Relaxed structures from a DFT study of CH3CHCHC(CH3)O adsorbed on Al-terminated θ-CuAl2(001)

They can include metastable forms and reference structures, such as a clean host or a free molecule. Learned potentials proposed many of the starting structures, and made any amorphous part.

A slab (Al64C5Cu24H8O), relaxed in rev-vdW-DF2 with the first 48 atoms held:
102
Lattice="12.0884 0 0 0 12.0884 0 0 0 25" pbc="T T F"
Al 3.979 0.957 6
Al 10.023 0.957 6
Al 0.957 2.065 6
Al 7.001 2.065 6
Al 5.088 3.979 6
Al 11.132 3.979 6
Al 2.065 5.088 6
Al 8.11 5.088 6
Al 3.979 7.001 6
Al 10.023 7.001 6
Al 0.957 8.11 6
Al 7.001 8.11 6
Al 5.088 10.023 6
Al 11.132 10.023 6
Al 2.065 11.132 6
Al 8.11 11.132 6
Cu 0 0 7.218
Cu 6.044 0 7.218
Cu 3.022 3.022 7.218
Cu 9.066 3.022 7.218
Cu 0 6.044 7.218
Cu 6.044 6.044 7.218
Cu 3.022 9.066 7.218
Cu 9.066 9.066 7.218
Al 2.065 0.957 8.435
Al 8.11 0.957 8.435
Al 5.088 2.065 8.435
Al 11.132 2.065 8.435
Al 0.957 3.979 8.435
Al 7.001 3.979 8.435
Al 3.979 5.088 8.435
Al 10.023 5.088 8.435
Al 2.065 7.001 8.435
Al 8.11 7.001 8.435
Al 5.088 8.11 8.435
Al 11.132 8.11 8.435
Al 0.957 10.023 8.435
Al 7.001 10.023 8.435
Al 3.979 11.132 8.435
Al 10.023 11.132 8.435
Cu 0 0 9.653
Cu 6.044 0 9.653
Cu 3.022 3.022 9.653
Cu 9.066 3.022 9.653
Cu 0 6.044 9.653
Cu 6.044 6.044 9.653
Cu 3.022 9.066 9.653
Cu 9.066 9.066 9.653
Al 3.961 0.964 10.815
Al 10.036 0.971 10.801
Al 6.999 2.085 10.819
Al 5.096 3.964 10.81
Al 2.041 5.063 10.816
Al 8.13 5.079 10.814
Al 3.959 6.975 10.808
Al 10.015 6.968 10.813
Al 0.944 8.125 10.797
Al 5.097 10.021 10.843
Al 11.144 10.005 10.792
Al 8.126 11.148 10.809
Al 2.077 11.157 10.811
Al 0.939 2.072 10.937
Al 11.145 3.976 10.949
Al 7.004 8.103 10.854
Cu 6.04 0.013 12.129
Cu 2.99 3.019 12.135
Cu 9.102 3.035 12.149
Cu 6.051 6.043 12.126
Cu 0.001 6.052 12.098
Cu 9.057 9.05 12.125
Cu 3.031 9.085 12.126
Cu 0.008 12.071 12.083
Al 8.136 0.919 13.094
Al 5.112 2.112 13.113
Al 7 3.968 13.131
Al 3.977 5.111 13.096
Al 8.268 6.819 13.056
Al 2.096 7.012 13.08
Al 5.126 8.146 13.104
Al 11.159 8.138 13.094
Al 0.929 9.999 13.107
Al 6.969 10.002 13.112
Al 10.015 11.119 13.09
Al 3.843 11.295 13.064
Al 10.915 1.797 13.325
Al 1.971 1.023 13.412
Al 1.237 4.295 13.414
Al 10.165 4.989 13.462
O 1.212 1.552 14.891
C 12.05 2.222 15.017
C 0.209 3.736 15.091
C 11.041 4.599 15.256
H 0.031 6.49 15.494
H 10.272 4.045 15.829
H 0.907 3.903 15.945
C 11.344 5.895 16.011
H 10.454 6.535 16.12
H 11.283 0.565 16.193
C 11.371 1.66 16.268
H 10.365 2.074 16.43
H 11.733 5.684 17.024
H 11.993 1.891 17.152

A slab (Al64C5Cu24H8O), relaxed in rev-vdW-DF2 with the first 48 atoms held:
102
Lattice="12.0884 0 0 0 12.0884 0 0 0 25" pbc="T T F"
Al 3.979 0.957 6
Al 10.023 0.957 6
Al 0.957 2.065 6
Al 7.001 2.065 6
Al 5.088 3.979 6
Al 11.132 3.979 6
Al 2.065 5.088 6
Al 8.11 5.088 6
Al 3.979 7.001 6
Al 10.023 7.001 6
Al 0.957 8.11 6
Al 7.001 8.11 6
Al 5.088 10.023 6
Al 11.132 10.023 6
Al 2.065 11.132 6
Al 8.11 11.132 6
Cu 0 0 7.218
Cu 6.044 0 7.218
Cu 3.022 3.022 7.218
Cu 9.066 3.022 7.218
Cu 0 6.044 7.218
Cu 6.044 6.044 7.218
Cu 3.022 9.066 7.218
Cu 9.066 9.066 7.218
Al 2.065 0.957 8.435
Al 8.11 0.957 8.435
Al 5.088 2.065 8.435
Al 11.132 2.065 8.435
Al 0.957 3.979 8.435
Al 7.001 3.979 8.435
Al 3.979 5.088 8.435
Al 10.023 5.088 8.435
Al 2.065 7.001 8.435
Al 8.11 7.001 8.435
Al 5.088 8.11 8.435
Al 11.132 8.11 8.435
Al 0.957 10.023 8.435
Al 7.001 10.023 8.435
Al 3.979 11.132 8.435
Al 10.023 11.132 8.435
Cu 0 0 9.653
Cu 6.044 0 9.653
Cu 3.022 3.022 9.653
Cu 9.066 3.022 9.653
Cu 0 6.044 9.653
Cu 6.044 6.044 9.653
Cu 3.022 9.066 9.653
Cu 9.066 9.066 9.653
Al 11.179 9.976 10.744
Al 3.977 0.938 10.809
Al 10 0.952 10.827
Al 0.941 2.085 10.808
Al 5.138 3.931 10.775
Al 11.126 3.979 10.825
Al 2.074 5.101 10.811
Al 8.127 5.085 10.809
Al 3.963 6.989 10.81
Al 10.004 6.987 10.813
Al 0.964 8.1 10.83
Al 6.98 8.125 10.807
Al 5.088 10.027 10.825
Al 2.077 11.15 10.81
Al 8.115 11.156 10.829
Al 7.065 2.005 10.92
Cu 12.08 0.023 12.119
Cu 3.008 3.027 12.097
Cu 6.037 6.058 12.096
Cu 12.081 6.059 12.127
Cu 3.008 9.067 12.125
Cu 9.041 9.069 12.117
Cu 6.084 0.02 12.185
Cu 9.048 2.974 12.184
Al 10.009 11.139 12.935
Al 2.096 0.94 13.099
Al 5.068 2.147 13.056
Al 11.226 2.178 13.063
Al 0.981 4.014 13.134
Al 6.938 4.008 13.078
Al 3.98 5.084 13.088
Al 9.985 5.117 13.109
Al 2.119 6.943 13.095
Al 8.122 6.966 13.099
Al 5.058 8.09 13.129
Al 11.146 8.157 13.092
Al 6.894 9.934 13.064
Al 0.913 10.005 13.086
Al 3.941 11.163 13.105
Al 7.786 1.257 13.674
O 9.114 12.007 14.267
C 9.389 0.054 15.641
H 11.455 11.544 15.645
C 7.491 1.638 15.654
H 5.304 1.788 15.79
H 7.603 2.726 15.83
H 5.931 0.139 16.03
H 10.306 10.227 15.966
C 10.503 11.298 16.148
C 6.134 1.204 16.23
C 8.616 0.91 16.323
H 10.631 11.45 17.228
H 6.086 1.353 17.324
H 8.8 1.026 17.397

A slab (Al64C5Cu24H8O), relaxed in rev-vdW-DF2 with the first 48 atoms held:
102
Lattice="12.0884 0 0 0 12.0884 0 0 0 25" pbc="T T F"
Al 3.979 0.957 6
Al 10.023 0.957 6
Al 0.957 2.065 6
Al 7.001 2.065 6
Al 5.088 3.979 6
Al 11.132 3.979 6
Al 2.065 5.088 6
Al 8.11 5.088 6
Al 3.979 7.001 6
Al 10.023 7.001 6
Al 0.957 8.11 6
Al 7.001 8.11 6
Al 5.088 10.023 6
Al 11.132 10.023 6
Al 2.065 11.132 6
Al 8.11 11.132 6
Cu 0 0 7.218
Cu 6.044 0 7.218
Cu 3.022 3.022 7.218
Cu 9.066 3.022 7.218
Cu 0 6.044 7.218
Cu 6.044 6.044 7.218
Cu 3.022 9.066 7.218
Cu 9.066 9.066 7.218
Al 2.065 0.957 8.435
Al 8.11 0.957 8.435
Al 5.088 2.065 8.435
Al 11.132 2.065 8.435
Al 0.957 3.979 8.435
Al 7.001 3.979 8.435
Al 3.979 5.088 8.435
Al 10.023 5.088 8.435
Al 2.065 7.001 8.435
Al 8.11 7.001 8.435
Al 5.088 8.11 8.435
Al 11.132 8.11 8.435
Al 0.957 10.023 8.435
Al 7.001 10.023 8.435
Al 3.979 11.132 8.435
Al 10.023 11.132 8.435
Cu 0 0 9.653
Cu 6.044 0 9.653
Cu 3.022 3.022 9.653
Cu 9.066 3.022 9.653
Cu 0 6.044 9.653
Cu 6.044 6.044 9.653
Cu 3.022 9.066 9.653
Cu 9.066 9.066 9.653
Al 3.965 0.947 10.764
Al 10.008 0.946 10.801
Al 0.939 2.076 10.812
Al 11.125 3.952 10.823
Al 2.054 5.097 10.824
Al 8.097 5.078 10.811
Al 3.952 6.998 10.798
Al 9.991 6.975 10.81
Al 0.933 8.125 10.8
Al 6.99 8.116 10.801
Al 5.107 10.003 10.801
Al 11.132 10.019 10.832
Al 2.069 11.146 10.813
Al 8.123 11.156 10.822
Al 6.993 2.05 10.941
Al 5.119 3.939 10.874
Cu 3.028 3.046 12.149
Cu 9.037 2.984 12.148
Cu 6.016 6.043 12.097
Cu 12.057 6.02 12.119
Cu 3.023 9.076 12.113
Cu 9.075 9.059 12.12
Cu 0.004 12.073 12.119
Cu 6.059 12.081 12.125
Al 3.83 5.243 13.024
Al 3.929 11.151 13.05
Al 2.046 0.948 13.102
Al 11.102 2.021 13.146
Al 0.862 3.901 13.09
Al 7.01 4.011 13.122
Al 9.957 5.108 13.091
Al 8.104 6.977 13.092
Al 5.101 8.124 13.106
Al 11.16 8.119 13.096
Al 0.922 9.975 13.098
Al 6.975 9.959 13.078
Al 9.944 11.223 13.06
Al 1.98 7.067 13.151
Al 4.785 1.763 13.282
Al 8.093 0.956 13.365
C 6.251 3.693 14.99
H 5.476 4.484 15.01
O 7.464 1.044 15.081
C 5.526 2.386 15.271
C 6.249 1.209 15.527
H 4.587 2.463 15.839
H 5.825 11.211 15.773
H 7.683 5.041 15.949
H 8.15 3.328 16.036
C 7.293 4.018 16.075
C 5.682 0.071 16.317
H 4.619 0.213 16.55
H 6.849 3.945 17.085
H 6.247 12.076 17.26

A slab (Al64C5Cu24H8O), relaxed in rev-vdW-DF2 with the first 48 atoms held:
102
Lattice="12.0884 0 0 0 12.0884 0 0 0 25" pbc="T T F"
Al 3.979 0.957 6
Al 10.023 0.957 6
Al 0.957 2.065 6
Al 7.001 2.065 6
Al 5.088 3.979 6
Al 11.132 3.979 6
Al 2.065 5.088 6
Al 8.11 5.088 6
Al 3.979 7.001 6
Al 10.023 7.001 6
Al 0.957 8.11 6
Al 7.001 8.11 6
Al 5.088 10.023 6
Al 11.132 10.023 6
Al 2.065 11.132 6
Al 8.11 11.132 6
Cu 0 0 7.218
Cu 6.044 0 7.218
Cu 3.022 3.022 7.218
Cu 9.066 3.022 7.218
Cu 0 6.044 7.218
Cu 6.044 6.044 7.218
Cu 3.022 9.066 7.218
Cu 9.066 9.066 7.218
Al 2.065 0.957 8.435
Al 8.11 0.957 8.435
Al 5.088 2.065 8.435
Al 11.132 2.065 8.435
Al 0.957 3.979 8.435
Al 7.001 3.979 8.435
Al 3.979 5.088 8.435
Al 10.023 5.088 8.435
Al 2.065 7.001 8.435
Al 8.11 7.001 8.435
Al 5.088 8.11 8.435
Al 11.132 8.11 8.435
Al 0.957 10.023 8.435
Al 7.001 10.023 8.435
Al 3.979 11.132 8.435
Al 10.023 11.132 8.435
Cu 0 0 9.653
Cu 6.044 0 9.653
Cu 3.022 3.022 9.653
Cu 9.066 3.022 9.653
Cu 0 6.044 9.653
Cu 6.044 6.044 9.653
Cu 3.022 9.066 9.653
Cu 9.066 9.066 9.653
Al 10 0.937 10.809
Al 3.968 0.953 10.8
Al 0.955 2.086 10.823
Al 6.974 2.08 10.797
Al 5.069 3.994 10.805
Al 11.148 3.98 10.827
Al 8.13 5.116 10.788
Al 10.013 6.997 10.806
Al 0.954 8.11 10.777
Al 6.976 8.109 10.81
Al 5.086 9.989 10.81
Al 11.133 10.01 10.807
Al 2.091 11.15 10.791
Al 2.099 5.123 10.856
Al 3.965 6.98 10.897
Al 8.104 11.13 10.853
Cu 12.085 0.018 12.104
Cu 9.081 3.02 12.103
Cu 3.032 3.061 12.15
Cu 6.036 6.036 12.117
Cu 3.02 9.026 12.14
Cu 9.025 9.087 12.127
Cu 6.055 12.054 12.126
Cu 0.016 6.054 12.153
Al 7.034 3.918 13.042
Al 0.889 10.05 13.042
Al 2.094 0.927 13.099
Al 8.137 0.941 13.105
Al 5.144 2.037 13.067
Al 11.141 2.077 13.111
Al 0.894 3.92 13.087
Al 9.96 5.131 13.092
Al 8.107 7.004 13.121
Al 11.079 8.172 13.086
Al 6.823 9.854 13.073
Al 3.95 11.16 13.074
Al 9.992 11.18 13.102
Al 4.998 7.965 13.332
Al 4.38 4.726 13.41
Al 1.65 7.38 13.385
O 2.163 7.202 15.078
C 4.244 5.278 15.361
C 3.354 7.624 15.53
H 2.947 9.741 15.457
H 3.203 5.017 15.628
C 4.415 6.745 15.558
H 6.272 4.69 15.96
H 5.345 7.098 16.018
H 5.069 3.401 16.142
C 3.39 8.992 16.135
C 5.224 4.486 16.238
H 4.412 9.299 16.399
H 2.775 8.985 17.05
H 5.108 4.752 17.304

A slab (Al64C5Cu24H8O), relaxed in rev-vdW-DF2 with the first 48 atoms held:
102
Lattice="12.0884 0 0 0 12.0884 0 0 0 25" pbc="T T F"
Al 3.979 0.957 6
Al 10.023 0.957 6
Al 0.957 2.065 6
Al 7.001 2.065 6
Al 5.088 3.979 6
Al 11.132 3.979 6
Al 2.065 5.088 6
Al 8.11 5.088 6
Al 3.979 7.001 6
Al 10.023 7.001 6
Al 0.957 8.11 6
Al 7.001 8.11 6
Al 5.088 10.023 6
Al 11.132 10.023 6
Al 2.065 11.132 6
Al 8.11 11.132 6
Cu 0 0 7.218
Cu 6.044 0 7.218
Cu 3.022 3.022 7.218
Cu 9.066 3.022 7.218
Cu 0 6.044 7.218
Cu 6.044 6.044 7.218
Cu 3.022 9.066 7.218
Cu 9.066 9.066 7.218
Al 2.065 0.957 8.435
Al 8.11 0.957 8.435
Al 5.088 2.065 8.435
Al 11.132 2.065 8.435
Al 0.957 3.979 8.435
Al 7.001 3.979 8.435
Al 3.979 5.088 8.435
Al 10.023 5.088 8.435
Al 2.065 7.001 8.435
Al 8.11 7.001 8.435
Al 5.088 8.11 8.435
Al 11.132 8.11 8.435
Al 0.957 10.023 8.435
Al 7.001 10.023 8.435
Al 3.979 11.132 8.435
Al 10.023 11.132 8.435
Cu 0 0 9.653
Cu 6.044 0 9.653
Cu 3.022 3.022 9.653
Cu 9.066 3.022 9.653
Cu 0 6.044 9.653
Cu 6.044 6.044 9.653
Cu 3.022 9.066 9.653
Cu 9.066 9.066 9.653
Al 3.963 0.95 10.829
Al 10.023 0.967 10.794
Al 6.997 2.082 10.811
Al 5.112 3.973 10.8
Al 8.121 5.089 10.814
Al 3.923 6.953 10.805
Al 10.014 6.968 10.838
Al 0.941 8.122 10.799
Al 7.001 8.109 10.838
Al 5.096 10.018 10.841
Al 11.149 10.016 10.803
Al 2.07 11.149 10.803
Al 8.12 11.146 10.824
Al 0.937 2.086 10.869
Al 1.987 5.019 10.902
Al 11.133 3.977 10.959
Cu 6.035 0.003 12.138
Cu 12.082 0.025 12.101
Cu 3.069 3.024 12.073
Cu 9.07 3.039 12.13
Cu 12.074 6.024 12.131
Cu 6.011 6.053 12.111
Cu 3.018 9.076 12.12
Cu 9.076 9.054 12.132
Al 8.118 0.936 13.107
Al 5.161 2.13 13.1
Al 3.956 5.114 13.112
Al 8.178 6.881 13.062
Al 2.067 7.002 13.107
Al 5.107 8.149 13.091
Al 11.213 8.164 13.087
Al 6.97 9.984 13.111
Al 0.965 10.057 13.135
Al 10.001 11.145 13.087
Al 3.842 11.257 13.077
Al 7.011 4.023 13.152
Al 1.988 1.018 13.261
Al 10.889 1.86 13.296
Al 10.053 5.029 13.407
Al 1.351 4.095 13.662
O 1.372 2.251 14.451
C 12.05 2.44 14.916
C 12.068 3.947 15.188
C 10.747 4.674 15.273
H 11.618 6.646 15.63
H 9.981 4.029 15.754
H 11.903 0.5 15.918
C 11.826 1.576 16.145
H 0.583 4.112 16.113
C 10.872 5.966 16.082
H 9.919 6.514 16.152
H 10.822 1.763 16.559
H 0.485 1.825 16.921
H 11.222 5.761 17.111
